Relaxed structures from a DFT study of N on Te's site beside a vacancy of Te in the same plane in free-standing monolayer 2H-MoTe2

They can include metastable forms and reference structures, such as a clean host or a free molecule. Learned potentials proposed many of the starting structures, and made any amorphous part.

A slab (Mo36NTe70, charge -1, net moment 2 μB), relaxed in r2SCAN+rVV10:
107
Lattice="21.2375 0 0 -10.6187 18.3922 0 0 0 20" pbc="T T F"
Te 0.012 2.005 7.96
Te 1.778 5.049 8.171
Te 15.827 5.097 8.229
Te -3.562 8.207 8.216
Te -0.022 8.188 8.215
Te -8.763 17.293 8.154
Te 3.55 2.037 8.314
Te 7.093 2.032 8.291
Te 10.612 2.038 8.322
Te 5.324 5.09 8.276
Te 12.331 5.106 8.322
Te 7.056 8.173 8.326
Te 10.6 8.18 8.326
Te 5.303 11.235 8.33
Te 12.383 11.239 8.31
Te -5.309 11.28 8.282
Te 1.778 11.259 8.304
Te -7.053 14.289 8.332
Te -3.505 14.304 8.295
Te 0.021 14.31 8.316
Te 7.08 14.321 8.318
Te 10.614 14.302 8.289
Te -5.254 17.35 8.256
Te -1.74 17.365 8.346
Te 1.798 17.382 8.339
Te 5.346 17.412 8.318
Te 8.872 17.405 8.336
Te 14.153 2.062 8.383
Te 17.752 2.163 8.361
Te 8.828 5.105 8.365
Te 3.484 8.13 8.425
Te 14.182 8.183 8.434
Te -1.767 11.201 8.421
Te 8.836 11.243 8.366
Te 3.558 14.319 8.371
Mo 0.228 0.067 9.941
Mo 1.598 3.006 9.975
Mo -7.067 18.306 10.027
Mo 7.065 0.006 10.097
Mo 10.647 0.015 10.131
Mo 17.686 0.085 10.117
Mo 8.832 3.021 10.124
Mo 5.349 3.077 10.086
Mo 12.325 3.083 10.139
Mo 15.901 3.194 10.137
Mo 3.523 5.934 10.095
Mo 14.11 6.03 10.136
Mo 7.021 6.133 10.124
Mo 10.607 6.152 10.136
Mo 0.394 6.321 10.085
Mo 17.206 6.408 10.128
Mo -1.785 9.021 10.118
Mo 5.321 9.204 10.133
Mo 8.829 9.166 10.134
Mo 12.331 9.234 10.13
Mo -5.192 9.318 10.126
Mo 1.632 9.255 10.121
Mo 3.539 12.233 10.134
Mo 14.164 12.232 10.113
Mo -3.603 12.303 10.119
Mo 0.068 12.292 10.128
Mo 7.048 12.292 10.131
Mo 10.648 12.29 10.114
Mo -5.254 15.346 10.09
Mo -1.754 15.296 10.119
Mo 1.755 15.345 10.135
Mo 8.873 15.317 10.096
Mo -8.86 15.359 10.065
Mo 5.355 15.373 10.13
Mo 3.577 18.375 10.14
Mo -1.414 2.464 10.235
Te -1.843 5.04 10.181
N 0.174 1.837 10.934
Te 3.442 2.016 11.761
Te 3.47 8.095 11.814
Te 14.184 8.191 11.831
Te -1.772 11.196 11.824
Te 8.995 17.487 11.775
Te 7.051 2.023 11.917
Te 10.596 2.036 11.942
Te 14.154 2.063 11.896
Te 17.751 2.145 11.949
Te 1.73 4.921 11.948
Te 5.294 5.062 11.932
Te 8.815 5.098 11.894
Te 7.051 8.164 11.937
Te 10.602 8.184 11.942
Te 5.305 11.235 11.938
Te 8.849 11.255 11.89
Te 12.386 11.259 11.93
Te -7.077 14.332 11.851
Te -3.532 14.321 11.925
Te 0.007 14.31 11.939
Te 3.562 14.32 11.896
Te 7.112 14.345 11.924
Te 10.639 14.34 11.898
Te -8.827 17.404 11.873
Te -5.318 17.377 11.885
Te -1.771 17.369 11.886
Te 1.791 17.381 11.934
Te 5.371 17.408 11.94
Te 12.329 5.108 11.953
Te 15.833 5.103 12.04
Te -0.017 8.146 12.002
Te -3.558 8.216 12.031
Te 1.773 11.248 11.952
Te -5.315 11.295 11.958

A slab (Mo36NTe70, charge -1, net moment 4 μB), relaxed in r2SCAN+rVV10:
107
Lattice="21.2375 0 0 -10.6187 18.3922 0 0 0 20" pbc="T T F"
Te -0.026 2.049 7.944
Te 1.8 5.054 8.19
Te -8.834 17.34 8.245
Te 3.52 2.05 8.314
Te 7.062 2.036 8.339
Te 14.06 1.954 8.331
Te 12.276 5.004 8.308
Te 5.319 5.099 8.334
Te -5.284 11.386 8.286
Te -1.75 11.388 8.303
Te -7.078 14.323 8.348
Te 10.623 14.266 8.333
Te -5.293 17.381 8.296
Te 8.865 17.368 8.331
Te 10.573 1.998 8.38
Te 17.71 2.076 8.375
Te 15.834 4.924 8.367
Te 8.826 5.086 8.388
Te 3.533 8.128 8.398
Te 10.679 8.133 8.392
Te -0.044 8.169 8.381
Te 7.096 8.158 8.377
Te -3.436 8.34 8.353
Te 1.78 11.233 8.38
Te 5.32 11.212 8.389
Te 8.873 11.205 8.389
Te 12.443 11.182 8.374
Te 0.029 14.331 8.37
Te 3.564 14.289 8.38
Te 7.092 14.286 8.368
Te -3.521 14.371 8.351
Te 1.768 17.339 8.377
Te -1.77 17.378 8.357
Te 5.326 17.364 8.377
Te 14.353 8.056 8.485
Mo 0.093 0.143 9.986
Mo 1.575 2.998 9.989
Mo 7.054 0.003 10.137
Mo 17.729 0.01 10.14
Mo 5.295 3.067 10.121
Te -2.165 5.284 10.131
Mo 3.525 6.011 10.133
Mo 0.294 6.079 10.111
Mo 8.888 15.312 10.131
Mo 12.366 15.348 10.105
Mo -5.307 15.38 10.129
Mo -7.092 18.362 10.066
Mo -1.465 2.699 10.157
Mo 15.774 2.871 10.171
Mo 8.805 3.028 10.167
Mo 12.327 3.016 10.182
Mo 13.971 5.844 10.18
Mo 7.058 6.114 10.167
Mo 10.62 6.078 10.18
Mo 16.442 6.857 10.17
Mo 12.473 9.139 10.171
Mo 1.761 9.188 10.161
Mo 5.327 9.159 10.175
Mo 8.886 9.151 10.176
Mo -5.163 9.503 10.166
Mo -1.715 9.464 10.159
Mo 7.1 12.247 10.171
Mo 10.669 12.235 10.154
Mo -7.048 12.283 10.151
Mo -3.539 12.349 10.157
Mo 0.007 12.301 10.166
Mo 3.551 12.25 10.175
Mo 1.792 15.317 10.174
Mo 5.335 15.317 10.168
Mo -1.756 15.357 10.158
Mo -0.013 18.359 10.172
Mo 3.522 18.356 10.176
N 0.061 1.941 10.909
Te 3.394 2.035 11.817
Te 7.013 2.027 11.948
Te 17.786 2.09 11.923
Te -0.048 8.117 11.904
Te 3.513 8.089 11.92
Te 14.356 8.064 11.86
Te 8.886 11.22 11.948
Te 12.446 11.203 11.945
Te 7.126 14.315 11.95
Te 10.644 14.304 11.93
Te -7.1 14.365 11.91
Te -3.548 14.387 11.945
Te -8.888 17.443 11.87
Te -5.357 17.408 11.923
Te 5.361 17.373 11.946
Te 8.975 17.457 11.854
Te 10.557 1.994 11.97
Te 14.072 1.951 12.026
Te 1.731 4.92 11.991
Te 15.854 4.922 11.981
Te 5.285 5.067 11.952
Te 8.812 5.078 11.957
Te 7.092 8.15 11.971
Te 10.683 8.14 11.96
Te -3.431 8.345 11.977
Te 1.772 11.22 11.955
Te 5.322 11.213 11.961
Te -5.292 11.403 12.031
Te -1.757 11.385 12.02
Te 0.015 14.331 11.963
Te 3.57 14.294 11.966
Te 1.765 17.338 11.974
Te -1.803 17.381 11.955
Te 12.275 5.005 12.056

A slab (Mo36NTe70, charge -2, net moment 1 μB), relaxed in r2SCAN+rVV10:
107
Lattice="21.2375 0 0 -10.6187 18.3922 0 0 0 20" pbc="T T F"
Te 0.045 1.976 7.885
Te -1.772 5.051 8.228
Te 17.711 2.037 8.307
Te 3.544 2.057 8.38
Te 1.718 5.095 8.381
Te 15.953 5.138 8.412
Te -3.543 8.175 8.396
Te 0.008 8.2 8.358
Te -8.851 17.338 8.393
Te -5.295 17.372 8.441
Te 8.856 17.355 8.402
Te 7.079 2.056 8.492
Te 10.627 2.058 8.516
Te 14.186 2.061 8.488
Te 5.282 5.123 8.482
Te 8.837 5.114 8.539
Te 12.391 5.115 8.509
Te 3.519 8.155 8.502
Te 7.06 8.168 8.541
Te 10.608 8.168 8.536
Te 14.156 8.17 8.496
Te -5.308 11.239 8.481
Te 1.777 11.246 8.497
Te 5.301 11.228 8.53
Te 8.834 11.225 8.535
Te 12.385 11.229 8.515
Te -1.764 11.269 8.462
Te -7.07 14.293 8.473
Te -3.531 14.32 8.484
Te 0.014 14.324 8.495
Te 3.548 14.311 8.521
Te 7.074 14.296 8.501
Te 10.611 14.277 8.467
Te -1.757 17.386 8.502
Te 1.783 17.385 8.505
Te 5.319 17.374 8.462
Mo -1.537 2.92 9.924
Mo 0.006 0.235 10.049
Mo 1.533 2.904 10.029
Mo -3.404 6.105 10.104
Mo -0.169 6.148 10.062
Mo 3.523 0.016 10.18
Mo 17.736 0.068 10.185
Mo 5.269 3.079 10.246
Mo 16.038 3.108 10.195
Mo 3.472 6.083 10.25
Mo -1.762 9.174 10.193
Mo 12.373 15.311 10.236
Mo 7.06 0.004 10.272
Mo 10.633 0.013 10.301
Mo 14.197 0.011 10.276
Mo 8.841 3.058 10.309
Mo 12.417 3.076 10.295
Mo 7.038 6.117 10.318
Mo 10.628 6.125 10.324
Mo 14.199 6.123 10.268
Mo -5.279 9.176 10.253
Mo 1.719 9.169 10.254
Mo 5.274 9.182 10.32
Mo 8.838 9.186 10.333
Mo 12.397 9.189 10.31
Mo -7.067 12.261 10.285
Mo -3.538 12.267 10.266
Mo 0.001 12.271 10.276
Mo 3.534 12.259 10.31
Mo 7.069 12.267 10.319
Mo 10.617 12.265 10.302
Mo -5.314 15.346 10.262
Mo -1.764 15.335 10.285
Mo 1.774 15.343 10.301
Mo 8.871 15.33 10.25
Mo 5.331 15.357 10.292
N -0.028 2.029 10.867
Te 3.344 2.079 11.94
Te 17.985 2.21 11.913
Te 1.466 4.943 11.878
Te -8.944 17.483 11.931
Te 8.947 17.52 11.944
Te 14.282 2.089 12.027
Te 16.12 5.119 11.984
Te -0.086 8.043 11.998
Te -3.449 8.067 11.992
Te -1.771 11.193 12.028
Te -5.376 17.409 12.034
Te 5.405 17.448 12.044
Te 7.014 2.047 12.066
Te 10.64 2.054 12.092
Te 5.209 5.079 12.074
Te 8.83 5.1 12.103
Te 12.447 5.108 12.091
Te 3.452 8.107 12.062
Te 7.043 8.157 12.115
Te 10.63 8.169 12.115
Te 14.21 8.156 12.069
Te -5.284 11.213 12.06
Te 1.74 11.2 12.069
Te 5.29 11.233 12.11
Te 8.848 11.249 12.108
Te 12.403 11.247 12.089
Te -7.092 14.337 12.054
Te -3.552 14.313 12.06
Te -0.001 14.306 12.081
Te 3.556 14.327 12.086
Te 10.625 14.343 12.066
Te 7.11 14.355 12.081
Te -1.784 17.384 12.072
Te 1.807 17.398 12.084

A slab (Mo36NTe70, charge -2, net moment 1 μB), relaxed in r2SCAN+rVV10:
107
Lattice="21.2375 0 0 -10.6187 18.3922 0 0 0 20" pbc="T T F"
Te -0.001 2.022 7.962
Te -8.768 17.3 8.149
Te 1.78 5.052 8.177
Te 15.854 5.089 8.247
Te -3.546 8.208 8.219
Te -0.03 8.194 8.213
Te -5.255 17.354 8.25
Te 3.547 2.04 8.304
Te 7.093 2.033 8.287
Te 10.614 2.038 8.321
Te 5.324 5.092 8.272
Te 12.343 5.101 8.321
Te 7.056 8.172 8.326
Te 10.608 8.176 8.326
Te 5.3 11.234 8.33
Te 12.39 11.236 8.308
Te -5.303 11.282 8.278
Te 1.776 11.266 8.3
Te -7.052 14.291 8.325
Te -3.505 14.309 8.29
Te 0.02 14.315 8.313
Te 7.078 14.321 8.319
Te 10.614 14.303 8.287
Te -1.74 17.367 8.34
Te 1.796 17.381 8.339
Te 5.336 17.403 8.317
Te 8.873 17.405 8.334
Te 14.155 2.054 8.381
Te 17.754 2.137 8.372
Te 8.833 5.104 8.36
Te 3.476 8.132 8.423
Te 14.199 8.177 8.432
Te -1.765 11.212 8.418
Te 8.837 11.241 8.363
Te 3.554 14.318 8.369
Mo 0.227 0.07 9.937
Mo 1.604 2.999 9.967
Mo -7.065 18.309 10.02
Mo 7.067 0.006 10.091
Mo 10.643 0.014 10.128
Mo 17.67 0.056 10.122
Mo 8.833 3.021 10.12
Mo 5.35 3.075 10.08
Mo 12.328 3.077 10.138
Mo 15.896 3.168 10.143
Mo 3.532 5.937 10.094
Mo 14.114 6.027 10.136
Mo 7.027 6.129 10.12
Mo 10.613 6.145 10.133
Mo 0.41 6.348 10.089
Mo 17.225 6.424 10.139
Mo -1.782 9.043 10.12
Mo 5.318 9.202 10.13
Mo 8.833 9.165 10.13
Mo 12.344 9.23 10.127
Mo -5.183 9.327 10.125
Mo 1.628 9.272 10.12
Mo 3.535 12.236 10.133
Mo 14.169 12.237 10.108
Mo -3.601 12.313 10.116
Mo 0.068 12.302 10.126
Mo 7.049 12.289 10.129
Mo 10.651 12.287 10.109
Mo -1.755 15.303 10.115
Mo 1.752 15.346 10.133
Mo 8.873 15.317 10.095
Mo -8.855 15.359 10.059
Mo -5.254 15.35 10.084
Mo 5.346 15.367 10.131
Mo 3.569 18.369 10.142
Mo 19.801 2.466 10.24
Te -1.819 5.016 10.243
N 0.165 1.843 10.927
Te 3.441 2.016 11.756
Te 3.462 8.096 11.812
Te 14.198 8.188 11.83
Te -1.771 11.212 11.825
Te -7.075 14.336 11.845
Te 8.996 17.486 11.775
Te 7.049 2.023 11.91
Te 10.595 2.036 11.938
Te 14.15 2.056 11.903
Te 17.744 2.12 11.949
Te 1.73 4.918 11.944
Te 5.297 5.06 11.928
Te 8.819 5.096 11.89
Te 7.052 8.162 11.931
Te 10.61 8.181 11.934
Te 5.304 11.233 11.933
Te 8.852 11.254 11.885
Te 12.392 11.258 11.923
Te -3.534 14.329 11.92
Te 0.003 14.316 11.937
Te 3.557 14.318 11.897
Te 7.112 14.343 11.92
Te 10.643 14.34 11.89
Te -8.828 17.408 11.866
Te -5.32 17.381 11.877
Te -1.775 17.372 11.884
Te 1.784 17.379 11.933
Te 5.36 17.397 11.948
Te 12.337 5.104 11.952
Te 15.848 5.097 12.034
Te -3.544 8.228 12.038
Te -0.023 8.159 12.005
Te -5.312 11.301 11.955
Te 1.77 11.255 11.953

A slab (Mo36NTe70, charge -2, net moment 3 μB), relaxed in r2SCAN+rVV10:
107
Lattice="21.2375 0 0 -10.6187 18.3922 0 0 0 20" pbc="T T F"
Te 0.067 1.969 7.893
Te 17.707 2.04 8.312
Te 1.791 5.062 8.329
Te 3.554 2.046 8.396
Te 15.868 5.11 8.356
Te -3.556 8.239 8.359
Te 0.006 8.225 8.353
Te -8.83 17.324 8.363
Te -5.282 17.365 8.428
Te 8.859 17.364 8.412
Te 7.088 2.046 8.477
Te 10.625 2.047 8.504
Te 14.184 2.054 8.505
Te -1.794 5.078 8.471
Te 5.304 5.112 8.468
Te 8.835 5.106 8.53
Te 12.363 5.104 8.491
Te 3.516 8.146 8.512
Te 7.061 8.166 8.52
Te 10.602 8.167 8.514
Te 14.155 8.169 8.506
Te 5.301 11.227 8.517
Te 8.833 11.227 8.524
Te 12.383 11.232 8.494
Te -5.314 11.265 8.461
Te -1.762 11.262 8.482
Te 1.78 11.256 8.484
Te -7.067 14.297 8.466
Te -3.523 14.319 8.472
Te 0.017 14.322 8.49
Te 3.551 14.313 8.521
Te 7.074 14.298 8.487
Te 10.611 14.28 8.452
Te -1.75 17.38 8.501
Te 1.786 17.38 8.498
Te 5.325 17.375 8.459
Mo 0.057 0.211 10.041
Mo -1.52 2.809 9.97
Mo 1.548 2.918 10.045
Mo 0.052 6.157 10.069
Mo 17.577 6.195 10.099
Mo 17.723 0.081 10.192
Mo 5.299 3.075 10.241
Mo 16.035 3.126 10.205
Mo 3.488 6.04 10.243
Mo -5.266 9.223 10.242
Mo -1.771 9.16 10.212
Mo 8.871 15.322 10.24
Mo 12.372 15.318 10.223
Mo -7.087 18.378 10.172
Mo 7.063 0.003 10.265
Mo 10.64 0.011 10.297
Mo 8.842 3.045 10.3
Mo 12.392 3.078 10.29
Mo 7.041 6.122 10.306
Mo 10.622 6.129 10.31
Mo 14.172 6.079 10.258
Mo 1.711 9.195 10.252
Mo 5.29 9.18 10.307
Mo 8.835 9.179 10.316
Mo 12.376 9.198 10.292
Mo -7.074 12.262 10.272
Mo -3.553 12.28 10.263
Mo 0.017 12.279 10.277
Mo 3.537 12.255 10.303
Mo 7.065 12.271 10.305
Mo 10.622 12.268 10.285
Mo -5.301 15.346 10.252
Mo -1.761 15.327 10.282
Mo 1.771 15.345 10.298
Mo 5.341 15.358 10.286
Mo 3.579 18.384 10.277
N 0.019 1.985 10.899
Te 3.373 2.057 11.925
Te 1.554 4.918 11.94
Te -8.924 17.466 11.942
Te 8.961 17.517 11.922
Te 14.268 2.082 12.015
Te 17.966 2.194 11.959
Te 16.033 5.109 12.031
Te -3.505 8.113 12.007
Te -0.051 8.057 11.999
Te 3.46 8.099 12.033
Te 14.202 8.157 12.026
Te -1.772 11.204 12.02
Te -7.093 14.339 12.037
Te -5.364 17.399 12.03
Te 5.405 17.439 12.049
Te 7.027 2.038 12.066
Te 10.635 2.047 12.093
Te 5.234 5.073 12.071
Te 8.829 5.096 12.088
Te 12.418 5.106 12.09
Te 7.048 8.158 12.107
Te 10.624 8.172 12.103
Te -5.299 11.238 12.062
Te 1.751 11.212 12.075
Te 5.296 11.23 12.099
Te 8.849 11.249 12.086
Te 12.398 11.248 12.077
Te -3.549 14.316 12.061
Te 0.002 14.308 12.083
Te 3.561 14.326 12.076
Te 10.627 14.34 12.054
Te 7.114 14.35 12.075
Te -1.78 17.381 12.064
Te 1.806 17.393 12.087

A slab (Mo36NTe70, charge -2, net moment 1 μB), relaxed in r2SCAN+rVV10:
107
Lattice="21.2375 0 0 -10.6187 18.3922 0 0 0 20" pbc="T T F"
Te -0.061 2.062 7.948
Te 1.738 5.109 8.242
Te 7.044 2.037 8.342
Te 14.046 1.95 8.334
Te 3.49 2.075 8.332
Te 12.267 5.002 8.307
Te 5.304 5.101 8.326
Te 0.034 8.268 8.269
Te -5.265 11.352 8.291
Te 10.631 14.268 8.345
Te -8.837 17.342 8.251
Te -5.308 17.38 8.307
Te 8.873 17.374 8.35
Te 10.556 1.997 8.375
Te 17.684 2.054 8.353
Te 15.833 4.913 8.353
Te 8.812 5.087 8.398
Te 3.539 8.143 8.425
Te 10.686 8.133 8.396
Te 7.1 8.163 8.384
Te -3.387 8.275 8.366
Te 5.335 11.228 8.387
Te 8.883 11.209 8.404
Te 12.454 11.176 8.381
Te -1.733 11.343 8.368
Te 1.803 11.281 8.378
Te -7.069 14.307 8.367
Te 0.021 14.34 8.36
Te 3.564 14.308 8.39
Te 7.1 14.297 8.376
Te -3.518 14.357 8.356
Te 1.754 17.342 8.376
Te -1.785 17.376 8.366
Te 5.313 17.363 8.371
Te 14.367 8.047 8.493
Mo 0.104 0.157 9.998
Mo 1.526 3.014 9.986
Mo 7.04 0.006 10.142
Mo 17.701 0.005 10.139
Mo 5.292 3.083 10.126
Te -2.145 5.27 10.119
Mo 3.532 5.999 10.135
Mo 0.252 6.331 10.114
Mo 8.894 15.309 10.143
Mo 12.372 15.346 10.116
Mo -5.296 15.372 10.137
Mo -7.105 18.367 10.074
Mo -1.532 2.671 10.154
Mo 15.772 2.876 10.163
Mo 8.794 3.02 10.169
Mo 12.306 3.013 10.178
Mo 13.969 5.833 10.176
Mo 7.036 6.115 10.171
Mo 10.618 6.08 10.181
Mo 16.447 6.823 10.167
Mo 8.897 9.147 10.182
Mo 12.482 9.135 10.176
Mo 1.747 9.245 10.16
Mo 5.348 9.188 10.178
Mo -1.611 9.328 10.159
Mo -5.12 9.469 10.17
Mo 10.686 12.236 10.164
Mo -7.029 12.253 10.16
Mo -3.548 12.337 10.164
Mo 0.034 12.337 10.17
Mo 3.577 12.268 10.179
Mo 7.104 12.258 10.179
Mo -1.754 15.35 10.163
Mo 1.772 15.325 10.177
Mo 5.338 15.33 10.172
Mo 3.508 18.35 10.175
Mo -0.023 18.364 10.172
N 0.031 1.955 10.916
Te 3.361 2.065 11.81
Te 17.749 2.072 11.927
Te 1.66 4.97 11.941
Te 14.372 8.05 11.855
Te 3.517 8.104 11.897
Te 8.895 11.222 11.949
Te -7.088 14.347 11.912
Te 10.653 14.306 11.941
Te -8.89 17.445 11.883
Te -5.368 17.41 11.926
Te 8.969 17.469 11.852
Te 6.998 2.03 11.953
Te 10.545 1.995 11.973
Te 14.061 1.952 12.012
Te 15.852 4.907 11.98
Te 5.268 5.07 11.968
Te 8.8 5.079 11.951
Te 10.69 8.136 11.965
Te 0.039 8.215 12.015
Te 7.093 8.153 11.974
Te -3.379 8.271 11.961
Te 5.335 11.228 11.974
Te 12.458 11.193 11.954
Te -1.738 11.335 11.964
Te 1.795 11.265 11.964
Te -5.269 11.364 12.039
Te 0.009 14.341 11.98
Te 3.569 14.313 11.964
Te 7.127 14.326 11.957
Te -3.541 14.373 11.954
Te 1.752 17.344 11.976
Te -1.813 17.382 11.954
Te 5.348 17.377 11.954
Te 12.271 5.001 12.052

A slab (Mo36NTe70, charge -2, net moment 5 μB), relaxed in r2SCAN+rVV10:
107
Lattice="21.2375 0 0 -10.6187 18.3922 0 0 0 20" pbc="T T F"
Te 0.033 1.915 7.922
Te -3.52 8.308 8.186
Te -0.028 8.305 8.193
Te -8.759 17.253 8.158
Te 3.567 2.001 8.251
Te 7.084 2.043 8.307
Te 14.131 2.011 8.299
Te 10.624 2.052 8.345
Te 17.741 2.074 8.343
Te 1.676 5.009 8.271
Te 5.277 5.092 8.292
Te 8.831 5.105 8.35
Te 12.394 5.1 8.337
Te 7.04 8.154 8.341
Te 10.617 8.155 8.346
Te 5.293 11.218 8.343
Te 12.391 11.217 8.318
Te -5.306 11.294 8.298
Te 1.785 11.313 8.305
Te -7.046 14.277 8.312
Te -3.504 14.324 8.298
Te 0.018 14.346 8.319
Te 7.069 14.286 8.326
Te 10.615 14.263 8.293
Te -5.251 17.345 8.258
Te 8.846 17.337 8.297
Te -1.742 17.382 8.333
Te 1.787 17.378 8.343
Te 5.324 17.378 8.329
Te 15.97 5.064 8.353
Te 3.441 8.141 8.422
Te 14.212 8.179 8.398
Te 8.831 11.21 8.356
Te -1.752 11.277 8.414
Te 3.551 14.322 8.36
Mo -10.442 18.374 9.919
Mo 1.619 2.804 9.958
Mo -7.06 18.314 10.016
Mo 7.075 0.001 10.097
Mo 10.636 0.009 10.133
Mo 17.699 0.01 10.109
Mo 15.834 2.965 10.134
Mo 5.299 3.054 10.084
Mo 8.83 3.05 10.126
Mo 12.4 3.058 10.139
Te -1.76 5.026 10.144
Mo 3.487 5.967 10.101
Mo 7.027 6.106 10.127
Mo 10.619 6.111 10.137
Mo 14.154 6.081 10.137
Mo 0.363 6.532 10.113
Mo 17.382 6.571 10.134
Mo -1.775 9.134 10.131
Mo 5.29 9.184 10.139
Mo 8.829 9.154 10.136
Mo 12.382 9.205 10.132
Mo -5.209 9.315 10.131
Mo 1.63 9.337 10.133
Mo 10.635 12.245 10.114
Mo 14.16 12.249 10.114
Mo -3.59 12.332 10.124
Mo 0.075 12.345 10.136
Mo 3.542 12.263 10.142
Mo 7.057 12.256 10.135
Mo -8.841 15.312 10.06
Mo -5.266 15.339 10.088
Mo -1.757 15.333 10.123
Mo 1.762 15.35 10.14
Mo 5.333 15.342 10.133
Mo 8.87 15.287 10.091
Mo 3.552 18.388 10.14
Mo 19.828 2.414 10.191
N 0.173 1.74 10.904
Te 3.44 1.976 11.802
Te 3.431 8.104 11.832
Te -1.76 11.278 11.849
Te -8.833 17.374 11.843
Te 8.982 17.427 11.791
Te 7.037 2.033 11.901
Te 10.608 2.051 11.923
Te 17.769 2.081 11.928
Te 1.643 4.867 11.853
Te 5.252 5.057 11.921
Te 8.819 5.097 11.912
Te 12.393 5.102 11.941
Te 15.973 5.064 11.918
Te 7.039 8.143 11.93
Te 10.619 8.159 11.925
Te 14.211 8.186 11.87
Te 5.3 11.22 11.937
Te 8.848 11.225 11.903
Te 12.391 11.239 11.923
Te -5.317 11.311 11.949
Te -7.074 14.327 11.866
Te -3.535 14.347 11.927
Te 3.558 14.327 11.918
Te 7.108 14.316 11.917
Te 10.641 14.304 11.886
Te 0.003 14.351 11.948
Te -5.324 17.376 11.874
Te -1.776 17.389 11.903
Te 1.782 17.381 11.935
Te 5.357 17.383 11.928
Te 14.135 2.012 11.978
Te 1.781 11.307 11.97
Te -3.522 8.314 12.078
Te -0.025 8.277 12.061

A slab (Mo36NTe70, charge -2, net moment 3 μB), relaxed in HSE06:
107
Lattice="21.0747 0 0 -10.5374 18.2512 0 0 0 20" pbc="T T F"
Te 0.069 1.951 7.912
Te 17.568 2.014 8.31
Te 1.785 5.014 8.332
Te 15.743 5.063 8.345
Te -3.526 8.184 8.35
Te 3.524 2.028 8.412
Te 0.009 8.163 8.351
Te -8.759 17.192 8.37
Te -5.241 17.231 8.432
Te 8.793 17.229 8.421
Te 7.034 2.026 8.476
Te 10.542 2.026 8.499
Te 14.074 2.032 8.506
Te -1.777 5.039 8.464
Te 5.271 5.068 8.463
Te 8.77 5.063 8.528
Te 12.266 5.059 8.479
Te 3.492 8.08 8.512
Te 7.01 8.101 8.511
Te 10.523 8.102 8.504
Te 14.05 8.103 8.505
Te 5.263 11.139 8.511
Te 8.767 11.138 8.522
Te 12.29 11.144 8.487
Te -5.272 11.184 8.454
Te -1.747 11.177 8.485
Te 1.768 11.17 8.48
Te -7.014 14.189 8.472
Te -3.497 14.211 8.473
Te 0.016 14.211 8.489
Te 3.524 14.2 8.522
Te 7.023 14.185 8.483
Te 10.533 14.168 8.45
Te -1.738 17.244 8.506
Te 1.77 17.242 8.495
Te 5.281 17.235 8.455
Mo 0.06 0.204 10.045
Mo -1.52 2.779 9.966
Mo 1.533 2.896 10.055
Mo 0.064 6.109 10.065
Mo 17.429 6.152 10.087
Mo 17.578 0.07 10.187
Mo 5.269 3.056 10.237
Mo 15.914 3.098 10.195
Mo 3.476 5.986 10.234
Mo 14.06 6.02 10.242
Mo -1.756 9.089 10.204
Mo 1.701 9.128 10.242
Mo -5.221 9.161 10.227
Mo -5.258 15.23 10.249
Mo 8.806 15.193 10.234
Mo 12.272 15.198 10.22
Mo -7.029 18.229 10.176
Mo 7.007 0.002 10.261
Mo 10.561 0.009 10.289
Mo 8.777 3.015 10.29
Mo 12.291 3.053 10.278
Mo 6.989 6.076 10.293
Mo 10.547 6.083 10.295
Mo 5.257 9.109 10.294
Mo 8.771 9.101 10.301
Mo 12.278 9.125 10.276
Mo -7.02 12.162 10.262
Mo -3.53 12.188 10.255
Mo 0.022 12.185 10.269
Mo 3.513 12.154 10.293
Mo 7.01 12.174 10.294
Mo 10.546 12.171 10.274
Mo -1.747 15.205 10.277
Mo 1.755 15.226 10.29
Mo 5.305 15.237 10.277
Mo 3.549 18.232 10.268
N 0.011 1.967 10.896
Te 3.357 2.04 11.915
Te 1.562 4.886 11.935
Te -8.854 17.326 11.938
Te 8.889 17.373 11.908
Te 14.155 2.062 11.993
Te 17.812 2.158 11.954
Te 15.902 5.067 12.015
Te -0.044 8 11.987
Te 3.439 8.036 12.011
Te -3.484 8.056 11.991
Te 14.095 8.09 11.996
Te -1.758 11.119 12.003
Te -5.26 11.151 12.047
Te -7.039 14.225 12.021
Te 10.546 14.221 12.042
Te -1.764 17.245 12.049
Te -5.319 17.262 12.026
Te 5.358 17.297 12.037
Te 6.978 2.022 12.055
Te 10.554 2.03 12.078
Te 5.205 5.036 12.058
Te 8.767 5.057 12.064
Te 12.322 5.063 12.071
Te 6.999 8.094 12.088
Te 10.545 8.106 12.083
Te 1.741 11.125 12.061
Te 5.259 11.139 12.082
Te 8.783 11.157 12.064
Te 12.304 11.155 12.06
Te -3.522 14.204 12.05
Te 0.004 14.196 12.071
Te 3.536 14.211 12.056
Te 7.061 14.234 12.061
Te 1.791 17.255 12.073
